Relaxed structures from a DFT study of Al on As's site in AlAs (F-43m)

They can include metastable forms and reference structures, such as a clean host or a free molecule. Learned potentials proposed many of the starting structures, and made any amorphous part.

A periodic cell (129 Al and 127 As atoms, charge -1, net moment 1 μB), relaxed in HSE06:
256
Lattice="-11.3653 11.3653 11.3653 11.3653 -11.3653 11.3653 11.3653 11.3653 -11.3653" pbc="T T T"
As 12.729 7.161 -7.128
As 7.16 12.729 -7.128
Al 9.945 9.945 -6.986
Al 11.346 5.718 -5.682
Al 17.036 5.69 -5.682
Al 14.172 8.543 -5.682
Al 5.716 11.346 -5.682
Al 8.543 14.172 -5.682
Al 5.69 17.036 -5.682
Al 8.482 8.484 -5.643
As 7.098 4.259 -4.252
As 12.777 4.277 -4.271
As 4.258 7.099 -4.252
As 15.612 7.112 -4.271
As 4.277 12.778 -4.27
As 7.112 15.612 -4.271
As 9.923 7.068 -4.21
As 7.066 9.924 -4.209
Al 11.362 8.527 -2.851
Al 8.526 11.363 -2.851
Al 5.682 2.838 -2.84
Al 17.046 2.843 -2.845
Al 11.367 2.85 -2.842
Al 2.838 5.683 -2.84
Al 8.526 5.658 -2.808
Al 14.201 5.688 -2.843
Al 5.657 8.526 -2.807
Al 2.85 11.367 -2.842
Al 5.687 14.202 -2.843
Al 2.843 17.046 -2.845
As 7.104 1.417 -1.418
As 12.787 1.424 -1.423
As 9.947 4.239 -1.393
As 4.262 4.262 -1.42
As 15.626 4.264 -1.423
As 1.417 7.105 -1.418
As 7.097 7.097 -1.408
As 12.784 7.105 -1.417
As 4.238 9.947 -1.393
As 9.944 9.945 -1.419
As 1.423 12.787 -1.423
As 7.105 12.785 -1.417
As 4.263 15.626 -1.423
Al 5.681 0 -0.001
Al 11.368 0 -0.001
Al 2.842 2.842 -0.002
Al 8.525 2.827 0.015
Al 14.213 2.839 0.003
Al 0 5.681 -0.001
Al 5.681 5.681 0.007
Al 11.37 5.68 0.003
Al 17.05 5.676 0.003
Al 2.826 8.525 0.015
Al 8.524 8.525 -0.002
Al 14.209 8.519 0.003
Al -0.001 11.369 -0.001
Al 5.679 11.371 0.003
Al 2.838 14.213 0.003
Al 8.518 14.21 0.003
Al 5.676 17.051 0.003
As 7.099 -1.423 1.421
As 12.79 -1.418 1.421
As 4.262 1.422 1.419
As 9.947 1.409 1.431
As 15.636 1.417 1.421
As 1.421 4.263 1.419
As 7.104 4.259 1.425
As 12.79 4.258 1.424
As 18.472 4.253 1.42
As 4.258 7.105 1.425
As 9.946 7.102 1.421
As 1.409 9.948 1.431
As 7.102 9.947 1.421
As -1.419 12.791 1.421
As 4.257 12.791 1.424
As 1.417 15.636 1.42
As 4.253 18.472 1.42
Al 19.941 -0.052 2.716
Al -0.053 19.943 2.715
Al 5.67 -2.836 2.843
Al 11.369 -2.835 2.845
Al 2.83 0.016 2.85
Al 8.52 -0.006 2.845
Al 14.219 -0.005 2.843
Al 0.015 2.83 2.85
Al 5.681 2.842 2.841
Al 11.37 2.836 2.844
Al -2.837 5.67 2.843
Al 2.841 5.681 2.842
Al 8.527 5.682 2.84
Al 14.218 5.671 2.845
Al -0.007 8.521 2.845
Al 5.682 8.527 2.84
Al 11.368 8.521 2.84
Al -2.835 11.369 2.845
Al 2.835 11.371 2.844
Al 8.52 11.369 2.84
Al -0.005 14.219 2.843
Al 5.671 14.218 2.844
Al 17.08 2.809 2.855
Al 2.809 17.08 2.855
As 7.096 -4.257 4.262
As 12.79 -4.257 4.262
As 4.251 -1.417 4.263
As 9.944 -1.42 4.265
As 15.637 -1.424 4.263
As 7.099 1.416 4.262
As 12.793 1.417 4.262
As 1.465 1.465 4.284
As 15.643 4.246 4.258
As -1.417 4.252 4.263
As 4.284 4.284 4.261
As 9.946 4.259 4.261
As -4.258 7.096 4.262
As 1.415 7.099 4.262
As 7.112 7.112 4.258
As 12.792 7.098 4.259
As -1.421 9.945 4.265
As 4.258 9.947 4.261
As 9.944 9.945 4.258
As -4.257 12.791 4.262
As 1.416 12.794 4.262
As 7.097 12.792 4.259
As -1.425 15.638 4.263
As 4.246 15.643 4.258
Al 11.366 -5.677 5.678
Al 8.519 -2.838 5.681
Al 14.217 -2.841 5.685
Al 0.041 0.041 5.723
Al 5.672 0.001 5.685
Al 11.37 -0.003 5.681
Al 8.522 2.836 5.678
Al 14.218 2.834 5.683
Al 2.869 2.87 5.684
Al 0 5.672 5.685
Al 5.695 5.696 5.68
Al 11.369 5.679 5.68
Al -2.838 8.519 5.681
Al 2.836 8.523 5.678
Al 8.528 8.528 5.681
Al -5.677 11.367 5.678
Al -0.004 11.371 5.681
Al 5.679 11.369 5.68
Al 11.361 11.362 5.681
Al -2.842 14.217 5.685
Al 2.834 14.219 5.683
As 7.098 -7.098 7.098
As 9.945 -4.254 7.096
As 7.098 -1.421 7.104
As 12.791 -1.42 7.104
As 4.266 1.426 7.113
As 9.944 1.413 7.096
As 1.425 4.266 7.113
As 7.104 4.259 7.096
As 12.791 4.257 7.098
As -7.098 7.098 7.098
As -1.422 7.098 7.104
As 4.258 7.105 7.096
As 9.947 7.102 7.098
As -4.254 9.946 7.096
As 1.412 9.944 7.096
As 7.102 9.948 7.098
As -1.42 12.792 7.104
As 4.256 12.792 7.098
As 1.457 -1.399 7.156
As -1.4 1.457 7.156
Al 8.521 -5.672 8.512
Al 5.674 -2.843 8.523
Al 11.367 -2.839 8.523
Al 8.521 -0.002 8.523
Al 5.686 2.842 8.526
Al 11.367 2.831 8.512
Al -2.843 5.674 8.523
Al 2.841 5.686 8.526
Al 8.524 5.676 8.513
Al -5.673 8.522 8.512
Al -0.003 8.522 8.523
Al 5.676 8.525 8.513
Al 11.366 8.523 8.521
Al -2.839 11.368 8.523
Al 2.831 11.368 8.512
Al 8.523 11.366 8.522
Al 2.867 -0.002 8.558
Al -0.002 2.867 8.558
As 9.946 -7.087 9.924
As 7.1 -4.263 9.943
As 9.944 -1.42 9.945
As 7.107 1.42 9.947
As 9.943 4.246 9.924
As 4.262 4.262 9.945
As -4.263 7.101 9.943
As 1.419 7.107 9.947
As 7.092 7.093 9.92
As 12.788 7.101 9.938
As -7.087 9.946 9.923
As -1.421 9.945 9.945
As 4.245 9.944 9.924
As 9.944 9.945 9.938
As 7.101 12.788 9.938
As 4.285 -1.423 9.972
As 1.427 1.427 9.958
As -1.423 4.285 9.972
Al 8.53 -8.507 11.342
Al 11.358 5.666 11.342
Al -8.507 8.531 11.341
Al 8.51 8.51 11.339
Al 5.666 11.359 11.342
Al 8.524 -2.844 11.365
Al -0.001 0 11.363
Al 5.697 -0.001 11.38
Al 2.843 2.843 11.372
Al 8.524 2.843 11.364
Al -0.001 5.698 11.38
Al 5.682 5.682 11.363
Al -2.845 8.525 11.364
Al 2.843 8.524 11.364
As 9.967 -9.91 12.735
As 9.922 7.069 12.735
As 7.068 9.922 12.735
As -9.909 9.968 12.735
As 4.266 -4.267 12.79
As 9.942 -4.266 12.786
As 1.422 -1.422 12.786
As 7.115 -1.423 12.796
As -1.423 1.422 12.786
As 4.265 1.419 12.79
As -4.267 4.267 12.79
As 1.419 4.266 12.79
As 7.102 4.262 12.784
As -1.424 7.115 12.796
As 4.261 7.103 12.784
Al 5.688 -2.846 14.209
Al 2.842 -0.003 14.205
Al -0.004 2.842 14.205
Al 5.682 2.843 14.207
Al -2.847 5.688 14.209
Al 2.842 5.683 14.207
Al 8.508 5.694 14.215
Al 5.694 8.509 14.215
As 4.265 -1.422 15.626
As 1.411 1.412 15.624
As 4.239 4.24 15.627
As -1.423 4.266 15.626
As 7.058 7.059 15.649
Al 2.845 -2.845 17.046
Al -2.845 2.845 17.046
Al 2.828 2.829 17.045
Al 5.654 5.655 17.05
As 1.422 -1.423 18.463
As -1.424 1.422 18.463
As 4.265 1.42 18.462
As 1.419 4.266 18.462
Al 2.847 0 19.878
Al -0.001 2.848 19.878
As 1.431 1.432 21.285
Al 0.014 0.014 22.704

The perfect supercell (128 Al and 128 As atoms), relaxed in DD-r2SCAN (12.1% exact exchange):
256
Lattice="-11.3351 11.3351 11.3351 11.3351 -11.3351 11.3351 11.3351 11.3351 -11.3351" pbc="T T T"
Al 11.334 8.501 -8.501
Al 8.501 11.335 -8.501
As 7.084 7.084 -7.084
As 12.751 7.084 -7.084
As 9.918 9.918 -7.084
As 7.084 12.752 -7.084
Al 5.667 5.668 -5.667
Al 11.334 5.668 -5.667
Al 8.501 8.501 -5.667
Al 5.667 11.335 -5.667
As 7.084 4.251 -4.25
As 12.751 4.251 -4.25
As 4.25 7.084 -4.25
As 9.918 7.084 -4.25
As 7.084 9.918 -4.25
As 4.25 12.752 -4.25
Al 5.667 2.834 -2.834
Al 11.334 2.834 -2.834
Al 17.002 2.834 -2.834
Al 2.833 5.668 -2.834
Al 8.501 5.668 -2.834
Al 14.168 5.668 -2.834
Al 5.667 8.501 -2.834
Al 11.334 8.501 -2.834
Al 2.833 11.335 -2.834
Al 8.501 11.335 -2.834
Al 5.667 14.169 -2.834
Al 2.833 17.003 -2.834
As 1.416 1.417 -1.417
As 7.084 1.417 -1.417
As 12.751 1.417 -1.417
As 18.419 1.417 -1.417
As 4.25 4.251 -1.417
As 9.918 4.251 -1.417
As 15.585 4.251 -1.417
As 1.416 7.084 -1.417
As 7.084 7.084 -1.417
As 12.751 7.084 -1.417
As 4.25 9.918 -1.417
As 9.918 9.918 -1.417
As 1.416 12.752 -1.417
As 7.084 12.752 -1.417
As 4.25 15.586 -1.417
As 1.416 18.42 -1.417
Al -0.001 0 0
Al 5.667 0 0
Al 11.334 0 0
Al 17.002 0 0
Al 2.833 2.834 0
Al 8.501 2.834 0
Al 14.168 2.834 0
Al -0.001 5.668 0
Al 5.667 5.668 0
Al 11.334 5.668 0
Al 2.833 8.501 0
Al 8.501 8.501 0
Al -0.001 11.335 0
Al 5.667 11.335 0
Al 2.833 14.169 0
Al -0.001 17.003 0
As 1.416 -1.417 1.417
As 7.084 -1.417 1.417
As 12.751 -1.417 1.417
As 18.419 -1.417 1.417
As -1.417 1.417 1.417
As 4.25 1.417 1.417
As 9.918 1.417 1.417
As 15.585 1.417 1.417
As 1.416 4.251 1.417
As 7.084 4.251 1.417
As 12.751 4.251 1.417
As -1.417 7.084 1.417
As 4.25 7.084 1.417
As 9.918 7.084 1.417
As 1.416 9.918 1.417
As 7.084 9.918 1.417
As -1.417 12.752 1.417
As 4.25 12.752 1.417
As 1.416 15.586 1.417
As -1.417 18.42 1.417
Al 5.667 -2.834 2.834
Al 11.334 -2.834 2.834
Al 17.002 -2.834 2.834
Al 2.833 0 2.834
Al 8.501 0 2.834
Al 14.168 0 2.834
Al -0.001 2.834 2.834
Al 5.667 2.834 2.834
Al 11.334 2.834 2.834
Al 17.002 2.834 2.834
Al -2.834 5.668 2.834
Al 2.833 5.668 2.834
Al 8.501 5.668 2.834
Al 14.168 5.668 2.834
Al -0.001 8.501 2.834
Al 5.667 8.501 2.834
Al 11.334 8.501 2.834
Al -2.834 11.335 2.834
Al 2.833 11.335 2.834
Al 8.501 11.335 2.834
Al -0.001 14.169 2.834
Al 5.667 14.169 2.834
Al -2.834 17.003 2.834
Al 2.833 17.003 2.834
As 7.084 -4.251 4.251
As 12.751 -4.251 4.251
As 4.25 -1.417 4.251
As 9.918 -1.417 4.251
As 15.585 -1.417 4.251
As 1.416 1.417 4.251
As 7.084 1.417 4.251
As 12.751 1.417 4.251
As -1.417 4.251 4.251
As 4.25 4.251 4.251
As 9.918 4.251 4.251
As 15.585 4.251 4.251
As -4.251 7.084 4.251
As 1.416 7.084 4.251
As 7.084 7.084 4.251
As 12.751 7.084 4.251
As -1.417 9.918 4.251
As 4.25 9.918 4.251
As 9.918 9.918 4.251
As -4.251 12.752 4.251
As 1.416 12.752 4.251
As 7.084 12.752 4.251
As -1.417 15.586 4.251
As 4.25 15.586 4.251
Al 5.667 -5.668 5.668
Al 11.334 -5.668 5.668
Al 2.833 -2.834 5.668
Al 8.501 -2.834 5.668
Al 14.168 -2.834 5.668
Al -0.001 0 5.668
Al 5.667 0 5.668
Al 11.334 0 5.668
Al -2.834 2.834 5.668
Al 2.833 2.834 5.668
Al 8.501 2.834 5.668
Al 14.168 2.834 5.668
Al -5.668 5.668 5.668
Al -0.001 5.668 5.668
Al 5.667 5.668 5.668
Al 11.334 5.668 5.668
Al -2.834 8.501 5.668
Al 2.833 8.501 5.668
Al 8.501 8.501 5.668
Al -5.668 11.335 5.668
Al -0.001 11.335 5.668
Al 5.667 11.335 5.668
Al -2.834 14.169 5.668
Al 2.833 14.169 5.668
As 7.084 -7.084 7.085
As 12.751 -7.084 7.085
As 4.25 -4.251 7.085
As 9.918 -4.251 7.085
As 1.416 -1.417 7.085
As 7.084 -1.417 7.085
As 12.751 -1.417 7.085
As -1.417 1.417 7.085
As 4.25 1.417 7.085
As 9.918 1.417 7.085
As -4.251 4.251 7.085
As 1.416 4.251 7.085
As 7.084 4.251 7.085
As 12.751 4.251 7.085
As -7.085 7.084 7.085
As -1.417 7.084 7.085
As 4.25 7.084 7.085
As 9.918 7.084 7.085
As -4.251 9.918 7.085
As 1.416 9.918 7.085
As 7.084 9.918 7.085
As -7.085 12.752 7.085
As -1.417 12.752 7.085
As 4.25 12.752 7.085
Al 11.334 -8.501 8.502
Al 8.501 -5.668 8.502
Al 5.667 -2.834 8.502
Al 11.334 -2.834 8.502
Al 2.833 0 8.502
Al 8.501 0 8.502
Al -0.001 2.834 8.502
Al 5.667 2.834 8.502
Al 11.334 2.834 8.502
Al -2.834 5.668 8.502
Al 2.833 5.668 8.502
Al 8.501 5.668 8.502
Al -5.668 8.501 8.502
Al -0.001 8.501 8.502
Al 5.667 8.501 8.502
Al 11.334 8.501 8.502
Al -8.502 11.335 8.502
Al -2.834 11.335 8.502
Al 2.833 11.335 8.502
Al 8.501 11.335 8.502
As 9.918 -7.084 9.918
As 7.084 -4.251 9.918
As 4.25 -1.417 9.918
As 9.918 -1.417 9.918
As 1.416 1.417 9.918
As 7.084 1.417 9.918
As -1.417 4.251 9.918
As 4.25 4.251 9.918
As 9.918 4.251 9.918
As -4.251 7.084 9.918
As 1.416 7.084 9.918
As 7.084 7.084 9.918
As -7.085 9.918 9.918
As -1.417 9.918 9.918
As 4.25 9.918 9.918
As 9.918 9.918 9.918
Al 8.501 -8.501 11.335
Al 5.667 -5.668 11.335
Al 2.833 -2.834 11.335
Al 8.501 -2.834 11.335
Al -0.001 0 11.335
Al 5.667 0 11.335
Al -2.834 2.834 11.335
Al 2.833 2.834 11.335
Al 8.501 2.834 11.335
Al -5.668 5.668 11.335
Al -0.001 5.668 11.335
Al 5.667 5.668 11.335
Al -8.502 8.501 11.335
Al -2.834 8.501 11.335
Al 2.833 8.501 11.335
Al 8.501 8.501 11.335
As 7.084 -7.084 12.752
As 4.25 -4.251 12.752
As 1.416 -1.417 12.752
As 7.084 -1.417 12.752
As -1.417 1.417 12.752
As 4.25 1.417 12.752
As -4.251 4.251 12.752
As 1.416 4.251 12.752
As 7.084 4.251 12.752
As -7.085 7.084 12.752
As -1.417 7.084 12.752
As 4.25 7.084 12.752
Al 5.667 -2.834 14.169
Al 2.833 0 14.169
Al -0.001 2.834 14.169
Al 5.667 2.834 14.169
Al -2.834 5.668 14.169
Al 2.833 5.668 14.169
As 4.25 -1.417 15.586
As 1.416 1.417 15.586
As -1.417 4.251 15.586
As 4.25 4.251 15.586
Al 2.833 -2.834 17.003
Al -0.001 0 17.003
Al -2.834 2.834 17.003
Al 2.833 2.834 17.003
As 1.416 -1.417 18.42
As -1.417 1.417 18.42

A periodic cell (129 Al and 127 As atoms, charge +1, net moment 3 μB), relaxed in DD-r2SCAN (12.1% exact exchange):
256
Lattice="-11.3351 11.3351 11.3351 11.3351 -11.3351 11.3351 11.3351 11.3351 -11.3351" pbc="T T T"
As 7.082 7.085 -7.083
As 12.725 7.102 -7.058
As 9.913 9.921 -7.081
Al 5.665 5.668 -5.667
Al 8.496 8.501 -5.666
Al 11.312 5.658 -5.645
As 7.083 4.252 -4.251
As 4.25 7.084 -4.251
As 7.082 9.918 -4.25
As 12.75 4.249 -4.246
As 9.908 7.089 -4.241
Al 5.676 14.146 -2.856
Al 5.666 2.839 -2.835
Al 11.331 2.831 -2.829
Al 17.001 2.833 -2.828
Al 2.834 5.669 -2.834
Al 8.495 5.666 -2.827
Al 14.165 5.664 -2.824
Al 5.667 8.499 -2.834
Al 11.333 8.501 -2.828
Al 2.834 11.33 -2.835
Al 8.504 11.33 -2.837
As 7.087 1.422 -1.42
As 12.753 1.417 -1.416
As 18.418 1.416 -1.415
As 15.586 4.25 -1.415
As 4.25 4.253 -1.418
As 9.918 4.252 -1.416
As 1.419 7.083 -1.414
As 7.081 7.085 -1.414
As 12.751 7.085 -1.415
As 4.25 9.916 -1.418
As 9.917 9.918 -1.415
As 7.085 12.748 -1.418
As 4.232 15.559 -1.443
Al 5.666 0.024 0.001
Al 11.34 0.001 0.001
Al 17 0 0.001
Al 2.83 2.843 -0.003
Al 8.502 2.839 0.001
Al 14.169 2.833 0.002
Al -0.001 5.669 0.001
Al 5.666 5.669 0.001
Al 11.334 5.668 0.002
Al 2.834 8.5 0.001
Al 8.501 8.499 0.001
Al -0.002 11.33 0.001
Al 5.67 11.326 -0.003
Al 2.834 14.145 0.001
As 1.39 -1.391 1.435
As 7.11 -1.391 1.399
As 12.754 -1.416 1.417
As 18.417 -1.416 1.417
As 4.25 1.429 1.417
As 9.927 1.426 1.413
As 15.585 1.417 1.417
As 1.415 4.253 1.417
As 7.085 4.253 1.417
As 12.754 4.253 1.416
As -1.417 7.084 1.417
As 4.25 7.084 1.417
As 9.918 7.084 1.417
As 1.415 9.916 1.417
As 7.085 9.916 1.417
As 4.25 12.74 1.417
As 1.39 15.559 1.399
Al 11.344 -2.831 2.837
Al 17.001 -2.835 2.833
Al 2.834 0.024 2.833
Al 8.524 0.023 2.843
Al 14.17 0 2.833
Al 19.831 0.001 2.833
Al -0.002 2.839 2.833
Al 5.67 2.843 2.837
Al 11.341 2.84 2.835
Al 17.002 2.833 2.832
Al -2.834 5.668 2.832
Al 2.834 5.669 2.833
Al 8.501 5.669 2.834
Al 14.169 5.669 2.833
Al -0.001 8.499 2.834
Al 5.666 8.5 2.833
Al 11.334 8.501 2.832
Al 2.83 11.326 2.837
Al 8.502 11.33 2.833
Al -0.023 14.146 2.843
Al 5.666 14.145 2.833
Al -0.025 19.835 2.833
Al 5.789 -2.712 2.955
Al 2.712 16.881 2.955
As 15.584 -1.419 4.248
As 12.752 1.416 4.249
As 15.585 4.25 4.249
As 9.917 4.251 4.249
As -4.25 7.085 4.249
As 1.419 7.085 4.248
As 7.081 7.083 4.248
As 12.751 7.084 4.249
As -1.417 9.918 4.249
As 7.11 -4.269 4.277
As 12.754 -4.251 4.252
As 4.232 -1.391 4.277
As 9.922 -1.416 4.252
As 1.413 1.422 4.254
As 7.085 1.421 4.252
As 18.417 1.417 4.25
As -1.418 4.252 4.25
As 4.25 4.253 4.252
As 4.25 9.916 4.252
As 9.918 9.916 4.25
As 1.415 12.748 4.252
As 7.087 12.747 4.254
As -1.422 15.584 4.252
As 4.268 15.559 4.277
Al 5.666 -5.666 5.692
Al 11.34 -5.667 5.669
Al 2.834 -2.835 5.692
Al 8.524 -2.825 5.69
Al 14.17 -2.834 5.668
Al -0.001 0 5.668
Al 5.676 0.023 5.69
Al 11.339 0.003 5.671
Al 17.003 -0.006 5.662
Al -2.831 2.831 5.663
Al 2.834 2.839 5.669
Al 8.504 2.838 5.671
Al 14.169 2.832 5.663
Al 0.006 5.666 5.662
Al 5.667 5.669 5.668
Al 11.333 5.668 5.663
Al -2.833 8.501 5.663
Al 2.834 8.499 5.668
Al 8.495 8.503 5.662
Al -0.004 11.33 5.671
Al 5.666 11.33 5.669
Al 2.824 14.146 5.69
Al -2.839 14.166 5.671
As 7.087 -7.088 7.09
As 12.753 -7.084 7.085
As 4.25 -4.251 7.096
As 9.927 -4.255 7.094
As 1.413 -1.414 7.09
As 7.085 -1.416 7.089
As 12.752 -1.419 7.084
As -1.417 1.417 7.084
As 4.246 1.426 7.094
As 9.918 1.417 7.085
As 15.581 1.407 7.075
As -4.25 4.249 7.08
As 12.748 4.248 7.08
As 1.417 4.252 7.085
As 7.082 4.251 7.084
As -1.408 7.089 7.075
As 4.25 7.084 7.085
As 9.908 7.08 7.075
As -4.248 9.921 7.08
As 1.418 9.918 7.084
As 7.083 9.916 7.085
As 4.254 12.742 7.094
As -1.418 12.752 7.085
Al 11.331 -8.497 8.498
Al 8.502 -5.667 8.507
Al 5.67 -2.831 8.511
Al 11.341 -2.832 8.508
Al 2.834 0.001 8.507
Al 8.504 0.003 8.506
Al 0.004 2.831 8.498
Al 5.668 2.84 8.508
Al 11.334 2.833 8.501
Al -2.812 5.658 8.479
Al 2.835 5.668 8.501
Al 8.496 5.668 8.5
Al 14.169 5.669 8.477
Al -5.669 8.5 8.477
Al 0.005 8.501 8.5
Al 5.665 8.501 8.501
Al 11.312 8.51 8.479
Al -2.834 11.336 8.501
Al 2.832 11.329 8.508
Al 8.496 11.338 8.498
As 12.75 -9.914 9.917
As 9.918 -7.084 9.92
As 7.085 -4.251 9.921
As 4.25 -1.416 9.921
As 9.917 -1.419 9.919
As 1.417 1.417 9.92
As 7.082 1.416 9.919
As 12.748 1.412 9.915
As -1.413 4.249 9.917
As 9.913 4.248 9.915
As 4.249 4.253 9.921
As -4.225 7.102 9.892
As 1.419 7.085 9.918
As 7.082 7.084 9.918
As 12.725 7.066 9.892
As -7.067 9.944 9.892
As -1.412 9.921 9.915
As 4.251 9.916 9.921
As 9.913 9.919 9.917
Al -5.547 5.546 11.214
Al -8.623 8.623 11.214
Al 11.312 -11.312 11.326
Al 8.495 -8.495 11.334
Al 5.666 -5.667 11.337
Al 2.834 -2.835 11.337
Al 8.501 -2.834 11.337
Al 0.006 -0.006 11.334
Al 5.667 0 11.337
Al -2.812 2.811 11.326
Al 2.835 2.833 11.336
Al 8.496 2.832 11.336
Al 0.009 5.664 11.332
Al 5.666 5.669 11.336
Al 11.31 5.669 11.336
Al -2.81 8.5 11.336
Al 2.834 8.5 11.336
Al 8.491 8.505 11.332
As 9.908 1.407 12.748
As 9.908 -9.909 12.756
As 7.081 -7.082 12.753
As 4.25 -4.251 12.752
As 1.419 -1.419 12.753
As 7.081 -1.419 12.751
As -1.408 1.407 12.756
As 4.25 1.417 12.752
As -4.225 4.224 12.77
As 1.419 4.25 12.753
As 7.082 4.25 12.752
Al -7.085 7.084 12.752
As -1.406 7.084 12.752
As 4.25 7.084 12.752
As 9.906 7.084 12.752
Al 5.666 -2.835 14.168
Al 2.834 0 14.167
Al 8.495 -0.006 14.17
Al 0.005 2.832 14.168
Al 5.665 2.833 14.169
Al -2.81 5.669 14.168
Al 2.834 5.669 14.168
Al 8.491 5.664 14.172
As 4.25 -1.416 15.584
As 1.418 1.416 15.585
As 7.083 1.417 15.584
As -1.412 4.248 15.589
As 4.251 4.253 15.583
Al 5.67 -5.671 16.994
Al 2.83 -2.831 16.994
Al -0.004 0.003 16.998
Al 5.666 0.001 16.998
Al -2.834 2.833 17.003
Al 2.832 2.84 16.997
As 4.25 -4.251 18.408
As 1.415 -1.416 18.416
As -1.418 1.417 18.419
As 4.254 1.426 18.41
Al 2.824 0.023 19.814
